Relaxed surfaces of AgGaZnSe3 (C2221)

Miller indices refer to the conventional cell with roughly a = 16.5 Å, b = 5.9 Å, c = 5.9 Å. A slab's termination, or an adsorbate's site, needn't be the most stable one. Unless it was free, the lattice is the bulk crystal's, which may come from another functional.

A (310) slab (6 Ag, 6 Ga, 18 Se and 6 Zn atoms), relaxed in r2SCAN+rVV10:
36
Lattice="5.7649 0 0 0 12.1916 0 0 0 24.7212" pbc="T T F"
Se 1.608 9.128 6.643
Se 1.321 4.619 7.226
Se 1.452 0.734 7.39
Ag 2.409 6.935 7.683
Ga 2.52 10.857 7.83
Zn 2.565 2.778 8.074
Ag 0.422 8.826 8.94
Ga 0.096 4.79 9.247
Zn 5.741 0.6 9.341
Se 4.445 6.754 9.332
Se 4.539 2.723 9.398
Se 4.306 10.793 9.392
Se 1.481 4.783 11.248
Ga 2.988 6.678 11.272
Se 1.607 8.673 11.319
Se 1.363 0.385 11.389
Ag 2.809 2.545 11.361
Zn 2.977 10.707 11.486
Zn 0.094 8.532 13.235
Se 4.246 6.663 13.332
Ga 0.106 0.37 13.449
Ag 5.692 4.503 13.361
Se 4.489 10.567 13.402
Se 4.363 2.265 13.474
Se 1.657 4.325 15.323
Se 1.423 8.446 15.329
Se 1.563 0.293 15.389
Zn 2.858 6.447 15.381
Ga 2.979 2.257 15.474
Ag 3.304 10.413 15.781
Zn 5.448 4.269 16.647
Ga 5.403 8.382 16.891
Ag 5.292 0.112 17.039
Se 4.334 6.314 17.331
Se 4.203 2.429 17.495
Se 4.49 10.111 18.078

A (310) slab (6 Ag, 6 Ga, 18 Se and 6 Zn atoms), relaxed in r2SCAN+rVV10:
36
Lattice="5.7649 0 0 0 12.1916 0 0 0 24.7307" pbc="T T F"
Se 4.754 6.164 6.846
Se 4.04 2.284 7.101
Se 4.246 10.03 7.33
Ag 5.322 0.207 7.802
Zn 5.392 4.05 7.85
Ga 5.491 8.1 7.902
Ag 3.153 5.96 8.875
Zn 3.033 2.012 9.25
Se 1.613 8.107 9.312
Ga 2.903 10.187 9.329
Se 1.443 3.972 9.422
Se 1.582 12.177 9.41
Se 4.492 1.915 11.281
Se 4.321 5.802 11.321
Se 4.266 10.121 11.329
Zn 0.058 12.047 11.345
Ga 0.081 3.922 11.419
Ag 5.762 7.975 11.397
Ag 2.88 1.787 13.334
Ga 2.964 5.839 13.312
Se 1.438 3.959 13.41
Zn 2.94 9.906 13.385
Se 1.384 11.832 13.402
Se 1.609 7.846 13.45
Se 4.326 5.789 15.308
Se 4.464 9.776 15.321
Se 4.496 1.654 15.419
Ga 0.021 11.766 15.402
Zn 0.15 7.749 15.481
Ag 0.27 3.801 15.855
Ga 2.609 1.661 16.828
Zn 2.509 5.712 16.881
Ag 2.44 9.554 16.929
Se 1.364 11.923 17.4
Se 1.157 7.478 17.63
Se 1.872 3.598 17.885

A (011) slab (10 Ag, 10 Ga, 30 Se and 10 Zn atoms), relaxed in r2SCAN+rVV10:
60
Lattice="8.274 0 0 0 16.6589 0 0 0 22.959" pbc="T T F"
Se 4.128 8.457 6.646
Se 8.017 3.041 6.739
Se 3.735 13.729 7.246
Se 8.207 13.838 7.344
Se 7.966 8.164 7.399
Se 3.929 2.808 7.458
Zn 1.683 3.811 7.841
Ag 2.034 9.323 7.804
Ga 5.915 9.295 7.82
Zn 6.128 3.88 7.881
Ag 5.925 14.869 7.894
Ga 1.894 14.926 7.992
Ag 3.945 7.343 8.993
Ag 7.955 1.889 9.051
Se 5.949 11.184 9.258
Se 1.806 0.2 9.353
Se 1.827 5.629 9.412
Zn 8.031 12.547 9.388
Zn 3.89 12.557 9.375
Se 5.909 0.181 9.54
Ga 3.883 1.479 9.456
Se 6.017 5.647 9.511
Ga 8.076 6.937 9.454
Se 1.829 11.201 9.563
Se 3.797 2.901 11.439
Se 8.012 2.901 11.52
Zn 5.905 4.212 11.479
Zn 1.768 4.317 11.479
Se 3.717 8.318 11.496
Se 8.093 8.318 11.463
Ga 1.768 9.755 11.479
Ag 5.905 9.777 11.479
Se 3.993 13.878 11.481
Se 7.817 13.878 11.478
Ag 1.768 15.279 11.479
Ga 5.905 15.382 11.479
Se 5.901 0.181 13.419
Se 5.793 5.647 13.448
Se 1.707 11.201 13.396
Ga 7.926 1.479 13.503
Se 1.708 5.629 13.547
Ga 3.734 6.937 13.505
Se 1.729 0.2 13.606
Zn 3.778 12.547 13.571
Zn 7.919 12.557 13.584
Se 5.861 11.184 13.701
Ag 3.854 1.889 13.908
Ag 7.865 7.343 13.966
Ga 1.642 14.926 14.967
Zn 1.852 3.811 15.118
Zn 5.682 3.88 15.078
Ga 5.895 9.295 15.139
Ag 5.884 14.869 15.065
Ag 1.501 9.323 15.155
Se 7.88 2.808 15.501
Se 3.844 8.164 15.56
Se 3.602 13.838 15.615
Se 8.075 13.729 15.713
Se 3.792 3.041 16.22
Se 7.681 8.457 16.313

A (100) slab (4 Ag, 4 Ga, 12 Se and 4 Zn atoms), relaxed in r2SCAN+rVV10:
24
Lattice="5.7649 0 0 0 5.9351 0 0 0 30.9457" pbc="T T F"
Se 1.131 1.458 8.383
Se 4.634 4.477 8.383
Zn 2.882 0 8.515
Ag 2.882 2.968 9.647
Ga 0 0 9.949
Se 4.276 1.364 11.292
Se 1.489 4.571 11.292
Ga 2.882 0 12.712
Ag 0 2.968 12.732
Se 1.551 1.41 14.144
Se 4.214 4.525 14.144
Zn 0 0 15.436
Zn 2.882 2.968 15.51
Se 4.434 1.557 16.802
Se 1.331 4.378 16.802
Ag 2.882 0 18.214
Ga 0 2.968 18.234
Se 1.393 1.604 19.653
Se 4.372 4.331 19.653
Ga 2.882 2.968 20.997
Ag 0 0 21.299
Zn 0 2.968 22.431
Se 4.013 1.51 22.563
Se 1.751 4.426 22.563

A (201) slab (6 Ag, 6 Ga, 18 Se and 6 Zn atoms), relaxed in r2SCAN+rVV10 with the first 14 atoms held:
36
Lattice="5.9351 0 0 -2.9675 10.1298 0 0 0 28.1116" pbc="T T F"
Se 4.377 0.052 11.431
Ag 0 2.076 11.94
Se 4.317 4.101 12.291
Ag 0 6.126 12.642
Se -1.558 8.15 13.152
Zn 0 10.033 13.444
Se 1.558 1.84 14.013
Ga 2.968 3.781 14.265
Se 1.618 5.741 14.661
Ga 2.968 7.701 15.058
Se 1.558 9.643 15.309
Zn 0 1.45 15.879
Se 4.377 3.333 16.171
Ag 0 5.357 16.681
Se 3.852 0.744 7.224
Ag 2.825 9.573 7.921
Ag -0.428 2.395 8.34
Se 4.355 4.773 8.325
Zn -0.303 6.432 9.339
Se -1.348 8.62 9.345
Ga 3.057 0.481 9.429
Se 1.624 2.395 9.9
Ga 3.024 4.328 10.238
Se 1.671 6.327 10.612
Zn 2.971 8.353 11.168
Se -1.628 7.415 17.029
Ag 0.269 9.209 17.556
Se 1.463 1.138 17.819
Zn 2.946 3.106 18.183
Se 1.671 5.084 18.69
Ga 3.09 7.073 19.123
Ga 5.567 0.802 19.255
Se 1.584 8.899 19.78
Zn -0.385 4.803 19.873
Se 4.415 2.663 20.123
Se -1.334 6.689 20.843
